Relaxed structures from a DFT study of C on Al's site next to interstitial O in Al2O3 (R-3c)

They can include metastable forms, forms that only their symmetry keeps from distorting, and reference structures, such as a clean host or a free molecule. Many lattices were held, and may come from another functional. Learned potentials proposed many of the starting structures, and made any amorphous part.

A supercell with the defect (31 Al, 1 C and 49 O atoms, charge -1), relaxed in r2SCAN:
81
Lattice="4.7596 8.2438 0 9.5191 0 0 4.7596 -2.7479 -8.6642" pbc="T T T"
Al 11.823 3.996 -8.541
Al 14.39 -0.043 -8.409
Al 16.657 4.128 -8.441
Al 9.558 0.052 -8.31
O 12.714 5.682 -7.806
O 12.655 -0.1 -7.563
O 8.068 2.761 -7.584
O 12.815 2.779 -7.563
O 10.256 3.985 -7.554
O 15.01 4.037 -7.59
O 17.4 5.603 -7.577
O 10.502 -1.344 -7.514
O 10.269 1.502 -7.517
O 14.999 1.528 -7.538
O 5.601 -1.322 -7.406
O 7.972 -0.02 -7.432
Al 7.152 1.415 -6.722
Al 11.933 1.38 -6.712
Al 9.541 5.496 -6.749
Al 14.349 5.515 -6.722
Al 7.091 -1.27 -6.345
Al 14.285 2.762 -6.275
Al 11.932 -1.356 -6.244
Al 9.546 2.755 -6.237
O 8.763 -1.51 -5.47
O 11.018 5.509 -5.459
O 11.191 0.125 -5.389
O 6.414 0.162 -5.371
O 8.617 1.419 -5.354
O 13.366 1.397 -5.39
O 11.191 2.636 -5.383
O 6.416 2.659 -5.408
O 8.796 4.245 -5.427
O 13.535 4.248 -5.45
O 15.75 5.482 -5.43
O 4.008 -1.482 -5.348
Al 4.759 0.021 -4.579
Al 9.516 -0.016 -4.584
Al 7.153 4.125 -4.574
Al 11.879 4.141 -4.578
Al 7.153 1.375 -4.077
Al 9.516 5.503 -4.12
Al 14.261 5.475 -4.132
Al 11.888 1.377 -4.035
O 14.985 6.942 -3.378
O 8.07 -0.014 -3.252
O 5.668 4.105 -3.278
O 10.433 4.149 -3.325
O 7.853 5.367 -3.278
O 12.639 5.359 -3.251
O 10.283 6.97 -3.27
O 3.317 0 -3.204
O 5.483 1.257 -3.215
O 10.252 1.259 -3.203
O 12.64 2.84 -3.19
O 7.862 2.857 -3.237
Al 7.086 6.818 -2.48
Al 4.788 2.771 -2.406
Al 9.527 2.807 -2.362
Al 11.937 6.851 -2.405
Al 4.839 -0.126 -1.971
Al 9.516 -0.009 -1.915
Al 7.12 4.06 -1.927
Al 11.89 4.137 -1.906
O 6.198 7.624 -1.175
O 6.466 -0.115 -1.094
O 8.817 1.476 -1.062
O 6.204 2.702 -1.08
O 10.759 3.145 -1.081
O 4.027 3.926 -1.051
O 8.663 4.044 -1.07
O 11.161 5.661 -1.1
O 8.596 6.817 -1.116
O 13.322 6.819 -1.101
O 6.372 5.379 -1.034
O 2.203 1.303 -0.879
O 4.348 1.272 -0.835
C 3.153 0.984 -0.295
Al 9.515 5.437 -0.265
Al 7.181 1.384 -0.223
Al 4.741 5.48 -0.245

A supercell with the defect (31 Al, 1 C and 49 O atoms, charge -1), relaxed in HSE06:
81
Lattice="4.7596 8.2438 0 9.5191 0 0 4.7596 -2.7479 -8.6642" pbc="T T T"
Al 11.821 3.988 -8.548
Al 14.394 -0.046 -8.41
Al 16.657 4.129 -8.441
Al 9.558 0.053 -8.306
O 12.719 5.681 -7.811
O 12.655 -0.1 -7.564
O 8.069 2.761 -7.585
O 12.816 2.778 -7.566
O 10.257 3.986 -7.557
O 15.01 4.037 -7.589
O 17.401 5.604 -7.577
O 10.503 -1.343 -7.512
O 10.27 1.503 -7.516
O 15.001 1.529 -7.539
O 5.6 -1.32 -7.399
O 7.973 -0.019 -7.428
Al 7.154 1.417 -6.722
Al 11.935 1.38 -6.715
Al 9.541 5.496 -6.749
Al 14.352 5.515 -6.722
Al 7.089 -1.266 -6.339
Al 14.286 2.763 -6.276
Al 11.932 -1.355 -6.244
Al 9.547 2.755 -6.236
O 8.763 -1.511 -5.471
O 13.536 4.248 -5.45
O 11.018 5.511 -5.459
O 11.191 0.126 -5.39
O 6.414 0.165 -5.368
O 8.618 1.421 -5.353
O 13.366 1.398 -5.391
O 11.192 2.637 -5.383
O 6.417 2.66 -5.408
O 8.796 4.246 -5.428
O 15.75 5.482 -5.431
O 4.008 -1.481 -5.346
Al 4.757 0.023 -4.581
Al 9.516 -0.015 -4.586
Al 7.153 4.126 -4.576
Al 11.879 4.143 -4.581
Al 7.153 1.376 -4.075
Al 9.516 5.505 -4.12
Al 14.26 5.475 -4.132
Al 11.887 1.379 -4.034
O 14.984 6.942 -3.382
O 8.07 -0.013 -3.252
O 5.667 4.106 -3.278
O 10.432 4.152 -3.328
O 7.851 5.368 -3.28
O 12.639 5.358 -3.251
O 10.284 6.972 -3.27
O 3.319 0.001 -3.207
O 5.481 1.259 -3.213
O 10.251 1.26 -3.204
O 12.64 2.84 -3.19
O 7.86 2.857 -3.236
Al 7.087 6.82 -2.489
Al 4.787 2.773 -2.408
Al 9.525 2.809 -2.364
Al 11.938 6.851 -2.406
Al 4.841 -0.128 -1.971
Al 9.518 -0.008 -1.915
Al 7.117 4.059 -1.925
Al 11.889 4.136 -1.906
O 6.203 7.621 -1.183
O 6.467 -0.115 -1.094
O 8.817 1.475 -1.062
O 6.2 2.7 -1.079
O 10.754 3.146 -1.087
O 4.025 3.924 -1.051
O 8.66 4.044 -1.072
O 11.162 5.661 -1.1
O 8.597 6.814 -1.118
O 13.323 6.819 -1.101
O 6.368 5.375 -1.033
O 2.207 1.301 -0.856
O 4.342 1.264 -0.827
C 3.158 0.971 -0.285
Al 9.515 5.434 -0.27
Al 7.181 1.385 -0.224
Al 4.738 5.48 -0.247

A supercell with the defect (31 Al, 1 C and 49 O atoms, charge -1), relaxed in PBEsol:
81
Lattice="4.7596 8.2438 0 9.5191 0 0 4.7596 -2.7479 -8.6642" pbc="T T T"
Al 11.831 4.005 -8.528
Al 14.385 -0.043 -8.405
Al 16.657 4.127 -8.439
Al 9.561 0.053 -8.313
O 12.705 5.689 -7.807
O 12.655 -0.102 -7.562
O 8.07 2.76 -7.585
O 12.818 2.78 -7.56
O 10.257 3.983 -7.55
O 15.007 4.035 -7.591
O 17.398 5.603 -7.577
O 10.502 -1.344 -7.516
O 10.272 1.506 -7.52
O 14.997 1.527 -7.534
O 5.603 -1.324 -7.408
O 7.97 -0.029 -7.443
Al 7.153 1.411 -6.727
Al 11.934 1.38 -6.714
Al 9.538 5.496 -6.749
Al 14.343 5.516 -6.728
Al 7.092 -1.277 -6.346
Al 14.286 2.761 -6.269
Al 11.93 -1.358 -6.241
Al 9.545 2.754 -6.236
O 8.763 -1.511 -5.469
O 13.534 4.249 -5.452
O 11.018 5.507 -5.457
O 11.191 0.124 -5.389
O 6.417 0.159 -5.374
O 8.615 1.417 -5.358
O 13.364 1.396 -5.386
O 11.191 2.631 -5.382
O 6.417 2.656 -5.407
O 8.796 4.244 -5.426
O 15.748 5.482 -5.429
O 4.008 -1.487 -5.348
Al 4.76 0.017 -4.582
Al 9.514 -0.015 -4.589
Al 7.154 4.124 -4.577
Al 11.882 4.137 -4.578
Al 7.151 1.375 -4.076
Al 9.518 5.5 -4.117
Al 14.263 5.476 -4.129
Al 11.889 1.373 -4.031
O 14.983 6.946 -3.371
O 8.069 -0.013 -3.254
O 5.67 4.103 -3.279
O 10.436 4.146 -3.319
O 7.856 5.361 -3.274
O 12.639 5.358 -3.25
O 10.283 6.971 -3.273
O 3.317 -0.004 -3.201
O 5.481 1.254 -3.216
O 10.248 1.259 -3.205
O 12.639 2.843 -3.192
O 7.865 2.855 -3.237
Al 7.085 6.809 -2.469
Al 4.786 2.767 -2.404
Al 9.53 2.804 -2.36
Al 11.935 6.853 -2.409
Al 4.834 -0.125 -1.968
Al 9.516 -0.008 -1.916
Al 7.122 4.055 -1.93
Al 11.895 4.141 -1.905
O 6.194 7.624 -1.161
O 6.464 -0.112 -1.096
O 8.818 1.477 -1.063
O 6.203 2.701 -1.08
O 10.768 3.146 -1.068
O 4.032 3.93 -1.053
O 8.666 4.034 -1.063
O 11.16 5.664 -1.101
O 8.595 6.817 -1.113
O 13.321 6.821 -1.102
O 6.383 5.383 -1.039
O 2.183 1.302 -0.901
O 4.342 1.283 -0.838
C 3.139 1.002 -0.297
Al 9.517 5.435 -0.265
Al 4.748 5.487 -0.25
Al 7.18 1.383 -0.225

A supercell with the defect (31 Al, 1 C and 49 O atoms, charge -1), relaxed in RPBE:
81
Lattice="4.7596 8.2438 0 9.5191 0 0 4.7596 -2.7479 -8.6642" pbc="T T T"
Al 11.831 4.007 -8.527
Al 14.384 -0.042 -8.404
Al 16.656 4.128 -8.439
Al 9.56 0.055 -8.312
O 12.703 5.683 -7.805
O 12.658 -0.098 -7.561
O 8.065 2.761 -7.585
O 12.814 2.782 -7.558
O 15.008 4.04 -7.591
O 17.4 5.6 -7.577
O 10.498 -1.342 -7.514
O 10.274 1.503 -7.519
O 14.998 1.525 -7.532
O 10.26 3.987 -7.548
O 5.603 -1.328 -7.417
O 7.967 -0.025 -7.448
Al 9.539 5.496 -6.75
Al 7.152 1.411 -6.727
Al 11.934 1.381 -6.712
Al 14.342 5.516 -6.726
Al 7.091 -1.277 -6.35
Al 14.286 2.762 -6.269
Al 11.93 -1.358 -6.241
Al 9.545 2.754 -6.236
O 8.759 -1.508 -5.47
O 13.531 4.246 -5.451
O 11.023 5.508 -5.459
O 11.189 0.121 -5.387
O 6.414 0.155 -5.375
O 8.619 1.416 -5.359
O 13.368 1.397 -5.385
O 11.189 2.635 -5.38
O 6.414 2.66 -5.406
O 8.794 4.241 -5.426
O 15.752 5.481 -5.429
O 4.007 -1.482 -5.349
Al 4.759 0.018 -4.583
Al 9.514 -0.016 -4.589
Al 7.154 4.124 -4.576
Al 11.881 4.138 -4.578
Al 7.151 1.374 -4.076
Al 9.517 5.501 -4.118
Al 14.262 5.474 -4.129
Al 11.888 1.373 -4.03
O 14.985 6.942 -3.371
O 8.065 -0.013 -3.254
O 5.665 4.103 -3.279
O 10.431 4.146 -3.319
O 7.858 5.366 -3.274
O 10.286 6.967 -3.274
O 3.312 -0.004 -3.199
O 5.483 1.258 -3.217
O 10.25 1.263 -3.204
O 12.64 2.838 -3.189
O 7.868 2.851 -3.237
O 12.641 5.361 -3.25
Al 7.082 6.809 -2.466
Al 4.786 2.766 -2.403
Al 9.532 2.804 -2.359
Al 11.936 6.853 -2.409
Al 4.835 -0.129 -1.971
Al 9.514 -0.008 -1.916
Al 7.123 4.055 -1.931
Al 11.895 4.142 -1.904
O 6.19 7.627 -1.157
O 6.464 -0.109 -1.096
O 8.817 1.474 -1.062
O 6.209 2.703 -1.079
O 10.772 3.146 -1.065
O 4.029 3.933 -1.051
O 8.665 4.038 -1.062
O 11.158 5.661 -1.101
O 8.598 6.816 -1.113
O 13.323 6.82 -1.102
O 6.38 5.381 -1.041
O 2.191 1.305 -0.913
O 4.349 1.282 -0.841
C 3.142 1 -0.304
Al 9.517 5.435 -0.264
Al 4.748 5.488 -0.25
Al 7.18 1.384 -0.225
